Relaxed crystal structures

CaSb2O6 (P-31m), relaxed in PBEsol:
{"group": "P-31m", "cell": {"a": 5.266, "c": 5.021}, "sites": [["Ca", "1a", 0, 0, 0], ["Sb", "2d", "1/3", "2/3", 0.5], ["O", "6k", 0.3674, 0, 0.2806]]}

Tm2MoO6 (C2/c), relaxed in HSE06:
{"group": "C2/c", "cell": {"a": 16.194, "b": 10.88, "c": 5.269, "beta": 108.64}, "sites": [["Tm", "4e", 0, 0.1056, 0.25], ["Tm", "4e", 0, 0.6378, 0.25], ["Tm", "8f", 0.1664, 0.1161, 0.8756], ["Mo", "8f", 0.1547, 0.3604, 0.4395], ["O", "8f", 0.071, 0.2341, 0.5821], ["O", "8f", 0.0795, 0.469, 0.4864], ["O", "8f", 0.0913, 0.0194, 0.0779], ["O", "8f", 0.1062, 0.2805, 0.131], ["O", "8f", 0.2273, 0.2964, 0.745], ["O", "8f", 0.237, 0.4476, 0.3652]]}
